Relaxed structures from a DFT study of Si(OEt)4 adsorbed on Si(111), with one CH3 on each top Si atom

They can include metastable forms and reference structures, such as a clean host or a free molecule. Learned potentials proposed many of the starting structures, and made any amorphous part.

A slab (C17H56O4Si55), relaxed in r2SCAN+rVV10 with the first 27 atoms held:
132
Lattice="11.531 0 0 -5.7655 9.9862 0 0 0 35" pbc="T T F"
H 1.919 1.111 5
H 5.762 1.111 5
H 9.606 1.111 5
H -0.003 4.44 5
H 3.841 4.44 5
H 7.684 4.44 5
H -1.925 7.769 5
H 1.919 7.769 5
H 5.762 7.769 5
Si 1.922 1.11 6.495
Si 5.766 1.11 6.495
Si 9.609 1.11 6.495
Si 0 4.438 6.495
Si 3.844 4.438 6.495
Si 7.687 4.438 6.495
Si -1.922 7.767 6.495
Si 1.922 7.767 6.495
Si 5.766 7.767 6.495
Si 0 0 7.28
Si 3.844 0 7.28
Si 7.687 0 7.28
Si -1.922 3.329 7.28
Si 1.922 3.329 7.28
Si 5.766 3.329 7.28
Si -3.844 6.657 7.28
Si 0 6.657 7.28
Si 3.844 6.657 7.28
Si 0.001 0.001 9.629
Si 3.843 0 9.629
Si 7.687 0 9.629
Si -1.921 3.329 9.629
Si 1.921 3.329 9.629
Si 5.764 3.329 9.628
Si -3.843 6.659 9.629
Si -0.001 6.656 9.628
Si 3.843 6.657 9.629
Si 0.001 2.219 10.417
Si 3.842 2.218 10.413
Si 7.687 2.22 10.41
Si -1.923 5.548 10.417
Si 1.921 5.548 10.415
Si 5.767 5.548 10.412
Si -3.843 8.877 10.418
Si 0 8.874 10.412
Si 3.844 8.876 10.411
Si 0.002 2.217 12.768
Si 3.839 2.216 12.763
Si 7.686 2.22 12.758
Si -1.922 5.545 12.769
Si 1.917 5.545 12.765
Si 5.764 5.545 12.761
Si -3.844 8.877 12.769
Si -0.003 8.872 12.761
Si 3.844 8.873 12.76
Si 5.766 1.107 13.54
Si 9.607 1.107 13.544
Si 3.842 4.436 13.546
Si 1.922 1.108 13.569
Si -0.002 4.434 13.563
Si 7.686 4.436 13.557
Si -1.923 7.765 13.56
Si 1.922 7.766 13.551
Si 5.765 7.763 13.554
C 5.769 1.101 15.444
C 9.604 1.114 15.449
C 3.861 4.445 15.448
C 1.919 1.115 15.475
C 0.001 4.45 15.467
C 7.688 4.437 15.465
C -1.919 7.773 15.467
C 1.94 7.772 15.458
C 5.774 7.772 15.461
H 6.38 0.283 15.832
H 10.23 0.312 15.844
H 4.756 0.976 15.832
H 8.595 0.981 15.844
H 6.168 2.037 15.84
H 9.992 2.061 15.828
H 4.515 3.658 15.83
H 0.364 5.409 15.841
H 4.234 5.4 15.822
H 2.566 6.962 15.836
H 2.338 8.712 15.844
H 6.208 8.701 15.834
H 2.542 0.313 15.876
H 0.909 0.973 15.863
H 2.293 2.06 15.875
H 8.29 3.615 15.855
H 0.645 3.672 15.882
H -1.005 4.3 15.863
H 2.868 4.281 15.87
H 6.675 4.328 15.858
H 8.101 5.369 15.853
H 6.366 6.944 15.855
H -1.313 6.956 15.86
H 0.935 7.639 15.863
H -2.931 7.661 15.86
H 4.763 7.687 15.864
H -1.512 8.71 15.851
H 1.865 5.744 17.71
H -0.264 1.93 17.79
H 4.338 2.33 17.804
H 5.598 9.412 18.034
H 4.266 5.152 18.208
H 6.519 1.231 18.33
H 4.089 0.692 18.428
O 1.926 3.845 18.413
H 9.787 0.07 18.523
C 2.154 5.239 18.634
C 4.452 1.693 18.69
C 10.851 0.049 18.769
C -0.112 1.449 18.762
O 1.289 1.387 19.033
C 3.598 5.545 18.976
H 3.746 6.626 19.041
C 5.897 1.647 19.126
H 6.258 2.65 19.361
H 1.489 5.588 19.431
H -0.612 2.068 19.518
Si 2.119 2.69 19.54
O 3.659 2.218 19.756
H 5.208 9.577 19.751
H 3.877 5.103 19.934
H 6.006 1.024 20.015
O 1.598 3.307 20.949
H 1.248 0.708 21.741
C 1.845 2.724 22.23
H 2.909 2.484 22.32
H -0.063 1.729 22.354
C 0.997 1.49 22.459
H 1.609 3.495 22.967
H 1.164 1.1 23.465

A slab (C17H56O4Si55), relaxed in r2SCAN+rVV10 with the first 27 atoms held:
132
Lattice="11.531 0 0 -5.7655 9.9862 0 0 0 35" pbc="T T F"
H 1.919 1.111 5
H 5.762 1.111 5
H 9.606 1.111 5
H -0.003 4.44 5
H 3.841 4.44 5
H 7.684 4.44 5
H -1.925 7.769 5
H 1.919 7.769 5
H 5.762 7.769 5
Si 1.922 1.11 6.495
Si 5.766 1.11 6.495
Si 9.609 1.11 6.495
Si 0 4.438 6.495
Si 3.844 4.438 6.495
Si 7.687 4.438 6.495
Si -1.922 7.767 6.495
Si 1.922 7.767 6.495
Si 5.766 7.767 6.495
Si 0 0 7.28
Si 3.844 0 7.28
Si 7.687 0 7.28
Si -1.922 3.329 7.28
Si 1.922 3.329 7.28
Si 5.766 3.329 7.28
Si -3.844 6.657 7.28
Si 0 6.657 7.28
Si 3.844 6.657 7.28
Si 0 0.001 9.629
Si 3.843 0.001 9.629
Si 7.688 0.001 9.629
Si -1.922 3.329 9.629
Si 1.922 3.329 9.629
Si 5.766 3.331 9.629
Si -3.844 6.659 9.629
Si 0 6.658 9.629
Si 3.845 6.659 9.629
Si 0.001 2.22 10.414
Si 3.846 2.22 10.412
Si 7.688 2.22 10.415
Si -1.922 5.548 10.414
Si 1.923 5.549 10.412
Si 5.766 5.549 10.417
Si -3.844 8.878 10.415
Si 0.001 8.878 10.413
Si 3.844 8.877 10.416
Si -0.002 2.218 12.764
Si 3.843 2.217 12.76
Si 7.688 2.219 12.765
Si -1.924 5.546 12.763
Si 1.923 5.547 12.762
Si 5.766 5.549 12.769
Si -3.845 8.877 12.765
Si 0 8.877 12.763
Si 3.846 8.876 12.766
Si -1.922 7.765 13.549
Si 1.921 1.11 13.552
Si 5.766 1.11 13.554
Si 9.609 1.108 13.558
Si 0.001 4.439 13.55
Si 3.843 4.435 13.553
Si 7.687 4.437 13.559
Si 1.922 7.766 13.551
Si 5.767 7.768 13.562
C 1.953 1.127 15.456
C 5.769 1.114 15.46
C 9.616 1.124 15.461
C 0.007 4.442 15.457
C 3.844 4.446 15.46
C 7.688 4.444 15.466
C -1.92 7.773 15.455
C 1.925 7.772 15.457
C 5.762 7.78 15.467
H 2.585 0.321 15.835
H 6.179 2.048 15.849
H 2.367 2.07 15.819
H 9.987 2.079 15.836
H 0.596 3.609 15.844
H -1.008 4.348 15.847
H 0.434 5.368 15.848
H 4.264 5.38 15.836
H 2.551 6.968 15.849
H -2.931 7.648 15.848
H 4.75 7.636 15.849
H -1.528 8.719 15.832
H 2.315 8.718 15.838
H 6.374 0.294 15.852
H 10.262 0.345 15.87
H 0.959 1.006 15.893
H 4.757 1.003 15.853
H 8.612 0.975 15.863
H 4.441 3.624 15.86
H 8.293 3.626 15.861
H 6.676 4.332 15.858
H 2.831 4.351 15.858
H 8.095 5.381 15.852
H -1.301 6.967 15.853
H 6.388 6.985 15.874
H 0.917 7.639 15.853
H 6.13 8.73 15.862
H 3.817 8.755 17.751
H -3.555 9.145 17.807
H -0.717 2.908 17.872
H 1.795 2.819 17.977
H 4.355 6.308 18.017
H -1.066 9.409 18.063
H 3.842 0.926 18.442
O -0.167 1.048 18.462
H 2.676 6.664 18.459
C -0.196 2.454 18.718
C 3.72 6.833 18.733
C 4.034 8.31 18.728
C -3.071 9.123 18.79
C -1.764 9.879 18.758
C 1.194 3.039 18.861
H 1.135 4.124 18.976
H -2.909 8.071 19.05
O 5.421 8.491 19.022
H 3.422 8.835 19.473
H -0.787 2.644 19.619
Si -5.524 9.909 19.561
H 1.705 2.627 19.733
H 3.896 6.405 19.721
O -3.928 9.703 19.776
H -1.309 9.89 19.75
O 11.158 0.418 20.981
H 5.648 7.776 21.731
H 4.131 8.458 22.337
H -4.682 9.876 22.349
C 5.759 9.869 22.254
C 5.216 8.469 22.455
H 11.114 0.565 23.002
H 5.457 8.112 23.458

A slab (C17H56O4Si55), relaxed in r2SCAN+rVV10 with the first 27 atoms held:
132
Lattice="11.531 0 0 -5.7655 9.9862 0 0 0 35" pbc="T T F"
H 1.919 1.111 5
H 5.762 1.111 5
H 9.606 1.111 5
H -0.003 4.44 5
H 3.841 4.44 5
H 7.684 4.44 5
H -1.925 7.769 5
H 1.919 7.769 5
H 5.762 7.769 5
Si 1.922 1.11 6.495
Si 5.766 1.11 6.495
Si 9.609 1.11 6.495
Si 0 4.438 6.495
Si 3.844 4.438 6.495
Si 7.687 4.438 6.495
Si -1.922 7.767 6.495
Si 1.922 7.767 6.495
Si 5.766 7.767 6.495
Si 0 0 7.28
Si 3.844 0 7.28
Si 7.687 0 7.28
Si -1.922 3.329 7.28
Si 1.922 3.329 7.28
Si 5.766 3.329 7.28
Si -3.844 6.657 7.28
Si 0 6.657 7.28
Si 3.844 6.657 7.28
Si 3.842 -0.001 9.628
Si 7.686 0 9.629
Si 11.53 -0.001 9.628
Si 1.919 3.327 9.628
Si 5.765 3.329 9.629
Si 9.608 3.328 9.629
Si -0.002 6.656 9.628
Si 3.843 6.657 9.629
Si 7.686 6.657 9.629
Si -0.002 2.218 10.415
Si 3.842 2.219 10.411
Si 7.687 2.218 10.415
Si -1.923 5.547 10.415
Si 1.921 5.546 10.411
Si 5.765 5.548 10.417
Si -3.845 8.875 10.415
Si -0.002 8.875 10.412
Si 3.844 8.876 10.413
Si -0.004 2.218 12.765
Si 3.84 2.219 12.76
Si 7.686 2.217 12.765
Si -1.925 5.545 12.766
Si 1.918 5.548 12.759
Si 5.763 5.548 12.768
Si -3.847 8.873 12.765
Si -0.004 8.873 12.761
Si 3.844 8.879 12.762
Si 1.921 1.107 13.55
Si 5.762 1.106 13.546
Si 1.922 7.768 13.545
Si 9.608 1.108 13.562
Si -0.001 4.437 13.554
Si 3.839 4.438 13.553
Si 7.685 4.435 13.556
Si -1.924 7.764 13.556
Si 5.761 7.767 13.561
C 5.761 1.112 15.45
C 1.925 7.744 15.446
C 1.922 1.109 15.456
C 9.607 1.087 15.466
C 0.011 4.424 15.46
C 3.843 4.433 15.461
C 7.693 4.429 15.463
C -1.92 7.764 15.463
C 5.767 7.776 15.469
H 6.422 0.339 15.847
H 10.207 0.259 15.845
H 4.758 0.939 15.846
H 0.906 1.012 15.842
H 2.343 2.037 15.848
H 6.108 2.075 15.828
H 0.641 3.613 15.83
H 4.431 3.596 15.84
H 8.313 3.617 15.846
H 2.55 6.927 15.814
H 0.915 7.592 15.831
H 6.198 8.704 15.849
H 2.512 0.279 15.85
H 8.597 0.958 15.859
H 10.011 2.012 15.884
H -0.994 4.277 15.862
H 2.831 4.338 15.857
H 6.683 4.296 15.856
H 0.401 5.362 15.86
H 4.274 5.355 15.855
H 8.086 5.368 15.858
H -1.31 6.947 15.854
H 6.358 6.946 15.861
H -2.932 7.647 15.856
H 4.755 7.689 15.87
H -1.515 8.7 15.851
H 2.309 8.673 15.872
H 7.46 2.139 17.684
H 0.186 8.941 17.799
H 11.356 0.227 17.867
H 0.646 2.603 18.007
H 5.477 3.649 18.024
H 2.147 7.411 18.168
O 2.727 9.319 18.544
H 1.852 1.456 18.613
H 5.148 1.998 18.575
C 7.223 2.566 18.665
C -0.185 0.791 18.806
C 0.862 1.88 18.795
C 5.751 2.89 18.76
H 7.832 3.469 18.784
C 0.426 8.549 18.79
C 1.897 8.201 18.879
O 10.059 1.388 18.974
H -0.184 7.66 18.964
H 0.157 9.305 19.53
H 0.006 0.081 19.619
Si 8.782 0.57 19.559
O 7.568 1.641 19.698
H 0.877 2.407 19.75
H 5.51 3.271 19.753
H 2.152 7.849 19.883
O 3.246 9.904 21.029
H -1.284 2.29 21.627
C 8.986 0.652 22.253
H 8.073 1.255 22.295
H -0.41 0.931 22.351
C 10.211 1.53 22.409
H 3.175 9.897 23.054
H 10.192 2.034 23.378

A slab (C17H56O4Si55), relaxed in r2SCAN+rVV10 with the first 27 atoms held:
132
Lattice="11.531 0 0 -5.7655 9.9862 0 0 0 35" pbc="T T F"
H 1.919 1.111 5
H 5.762 1.111 5
H 9.606 1.111 5
H -0.003 4.44 5
H 3.841 4.44 5
H 7.684 4.44 5
H -1.925 7.769 5
H 1.919 7.769 5
H 5.762 7.769 5
Si 1.922 1.11 6.495
Si 5.766 1.11 6.495
Si 9.609 1.11 6.495
Si 0 4.438 6.495
Si 3.844 4.438 6.495
Si 7.687 4.438 6.495
Si -1.922 7.767 6.495
Si 1.922 7.767 6.495
Si 5.766 7.767 6.495
Si 0 0 7.28
Si 3.844 0 7.28
Si 7.687 0 7.28
Si -1.922 3.329 7.28
Si 1.922 3.329 7.28
Si 5.766 3.329 7.28
Si -3.844 6.657 7.28
Si 0 6.657 7.28
Si 3.844 6.657 7.28
Si 0.001 0 9.628
Si 3.843 0 9.629
Si 7.687 0.001 9.629
Si -1.922 3.33 9.629
Si 1.923 3.328 9.628
Si 5.765 3.33 9.629
Si -3.844 6.658 9.63
Si -0.001 6.658 9.629
Si 3.844 6.657 9.628
Si 0.001 2.219 10.411
Si 3.845 2.219 10.416
Si 7.687 2.221 10.412
Si -1.922 5.549 10.416
Si 1.922 5.546 10.411
Si 5.766 5.549 10.417
Si -3.843 8.876 10.417
Si 0 8.877 10.414
Si 3.844 8.876 10.412
Si 0.002 2.217 12.759
Si 3.847 2.217 12.766
Si 7.687 2.222 12.76
Si -1.921 5.548 12.766
Si 1.924 5.545 12.759
Si 5.77 5.547 12.768
Si -3.843 8.875 12.769
Si -0.001 8.878 12.764
Si 3.845 8.875 12.761
Si 9.608 1.11 13.543
Si 0.004 4.435 13.548
Si 1.922 7.764 13.544
Si 1.924 1.11 13.555
Si 5.772 1.109 13.558
Si 3.847 4.438 13.554
Si 7.692 4.437 13.564
Si -1.919 7.766 13.559
Si 5.764 7.767 13.56
C 9.602 1.124 15.445
C 1.933 7.759 15.45
C 1.921 1.117 15.462
C 5.782 1.108 15.463
C -0.013 4.43 15.454
C 3.84 4.429 15.461
C 7.675 4.446 15.469
C -1.916 7.771 15.466
C 5.758 7.773 15.468
H 10.243 0.334 15.843
H 8.597 0.976 15.842
H 2.308 2.061 15.849
H 9.964 2.078 15.83
H 4.432 3.595 15.845
H -1.035 4.308 15.818
H 2.824 4.323 15.847
H 6.651 4.37 15.84
H 2.541 6.936 15.83
H 2.348 8.692 15.834
H 2.541 0.311 15.859
H 6.384 0.285 15.854
H 0.909 0.985 15.85
H 4.771 0.996 15.858
H 6.199 2.036 15.859
H 0.586 3.61 15.855
H 8.239 3.613 15.893
H 0.38 5.365 15.856
H 4.26 5.353 15.863
H 8.101 5.373 15.859
H -1.312 6.95 15.858
H 6.365 6.956 15.864
H 0.924 7.648 15.852
H -2.929 7.659 15.859
H 4.744 7.658 15.855
H -1.506 8.705 15.855
H 6.162 8.71 15.856
H 5.805 3.394 17.842
H 3.856 1.802 17.922
H -0.423 1.915 17.893
H 3.281 9.609 17.895
H -1.522 4.171 18.027
H 1.547 9.358 18.163
H 2.81 7.223 18.41
O 8.629 2.765 18.508
H 3.411 3.415 18.502
C 2.531 9.337 18.647
C 4.024 2.535 18.712
C -0.504 2.451 18.84
C 5.483 2.92 18.776
C -1.668 3.42 18.808
O 6.27 1.749 18.999
H 0.431 2.99 19.011
C 2.82 7.966 19.21
H -0.63 1.718 19.639
Si 7.798 1.838 19.553
H 5.653 3.642 19.585
O 8.331 0.311 19.703
H 3.698 2.1 19.658
H 3.801 7.949 19.687
H -1.759 3.943 19.764
H 2.069 7.69 19.951
O 7.942 2.537 21.012
H 5.573 1.347 21.676
C 7.575 1.918 22.246
H 7.96 0.894 22.269
H 5.692 2.952 22.417
C 6.074 1.93 22.451
H 8.075 2.484 23.035
H 5.821 1.501 23.422

A slab (C9H36Si54), relaxed in r2SCAN+rVV10 with the first 27 atoms held:
99
Lattice="11.531 0 0 -5.7655 9.9862 0 0 0 28" pbc="T T F"
H 1.919 1.111 5
H 5.762 1.111 5
H 9.606 1.111 5
H -0.003 4.44 5
H 3.841 4.44 5
H 7.684 4.44 5
H -1.925 7.769 5
H 1.919 7.769 5
H 5.762 7.769 5
Si 1.922 1.11 6.495
Si 5.766 1.11 6.495
Si 9.609 1.11 6.495
Si 0 4.438 6.495
Si 3.844 4.438 6.495
Si 7.687 4.438 6.495
Si -1.922 7.767 6.495
Si 1.922 7.767 6.495
Si 5.766 7.767 6.495
Si 0 0 7.28
Si 3.844 0 7.28
Si 7.687 0 7.28
Si -1.922 3.329 7.28
Si 1.922 3.329 7.28
Si 5.766 3.329 7.28
Si -3.844 6.657 7.28
Si 0 6.657 7.28
Si 3.844 6.657 7.28
Si 0 0.001 9.629
Si 3.843 0.001 9.628
Si 7.687 0.001 9.629
Si -1.922 3.329 9.629
Si 1.922 3.329 9.628
Si 5.765 3.329 9.629
Si -3.844 6.658 9.629
Si -0.001 6.658 9.628
Si 3.843 6.658 9.629
Si 0 2.22 10.414
Si 3.843 2.219 10.414
Si 7.687 2.22 10.414
Si -1.922 5.548 10.414
Si 1.922 5.548 10.414
Si 5.766 5.548 10.414
Si -3.844 8.877 10.414
Si 0 8.876 10.414
Si 3.844 8.877 10.413
Si -0.001 2.218 12.764
Si 3.843 2.218 12.764
Si 7.687 2.219 12.763
Si -1.923 5.547 12.764
Si 1.92 5.548 12.764
Si 5.764 5.547 12.764
Si -3.845 8.875 12.764
Si -0.001 8.876 12.763
Si 3.843 8.876 12.763
Si 1.922 1.108 13.555
Si 5.766 1.109 13.554
Si 9.609 1.109 13.554
Si 0 4.437 13.554
Si 3.842 4.437 13.555
Si 7.687 4.438 13.554
Si -1.922 7.766 13.555
Si 1.921 7.767 13.554
Si 5.765 7.766 13.554
C 1.926 1.11 15.461
C 5.768 1.113 15.461
C 9.612 1.111 15.46
C 0.003 4.437 15.46
C 3.841 4.439 15.461
C 7.689 4.442 15.46
C -1.92 7.766 15.46
C 1.921 7.77 15.46
C 5.766 7.767 15.46
H 2.339 2.043 15.848
H 6.177 2.048 15.847
H 10.025 2.044 15.848
H 0.602 3.611 15.849
H 2.827 4.331 15.85
H 8.096 5.378 15.847
H 0.908 7.66 15.849
H 2.332 8.703 15.849
H 6.172 8.702 15.85
H 2.529 0.288 15.85
H 6.374 0.294 15.853
H 10.214 0.289 15.851
H 0.914 1.001 15.854
H 4.756 1 15.853
H 8.6 1.003 15.854
H 4.44 3.616 15.854
H 8.297 3.625 15.853
H -1.009 4.331 15.853
H 6.678 4.329 15.853
H 0.419 5.367 15.851
H 4.253 5.371 15.852
H -1.316 6.946 15.85
H 2.522 6.948 15.853
H 6.374 6.949 15.85
H 4.754 7.65 15.852
H -2.933 7.654 15.852
H -1.512 8.7 15.851

The free adsorbate (C8H20O4Si), relaxed in r2SCAN+rVV10:
33
C8H20O4Si
Si -0.159 0.256 -0.064
C -2.803 -2.47 -1.143
C -2.341 -1.051 -0.914
O -0.95 -1.063 -0.592
H -2.657 -3.07 -0.245
H -2.238 -2.926 -1.957
H -3.863 -2.487 -1.404
H -2.905 -0.591 -0.093
H -2.496 -0.439 -1.809
C 1.349 3.102 -1.045
C -0.134 2.813 -0.94
O -0.419 1.43 -1.155
H 1.534 4.172 -0.927
H 1.905 2.57 -0.271
H 1.731 2.792 -2.019
H -0.518 3.115 0.04
H -0.687 3.363 -1.704
C -1.362 -0.955 2.878
C -0.406 0.192 2.626
O -0.664 0.822 1.371
H -2.395 -0.604 2.844
H -1.236 -1.735 2.126
H -1.178 -1.392 3.861
H -0.523 0.964 3.389
H 0.632 -0.155 2.654
C 3.591 -0.898 -0.507
C 2.146 -0.802 -0.932
O 1.396 -0.18 0.113
H 3.681 -1.484 0.408
H 4.185 -1.379 -1.287
H 4.003 0.095 -0.321
H 2.053 -0.211 -1.851
H 1.729 -1.794 -1.13
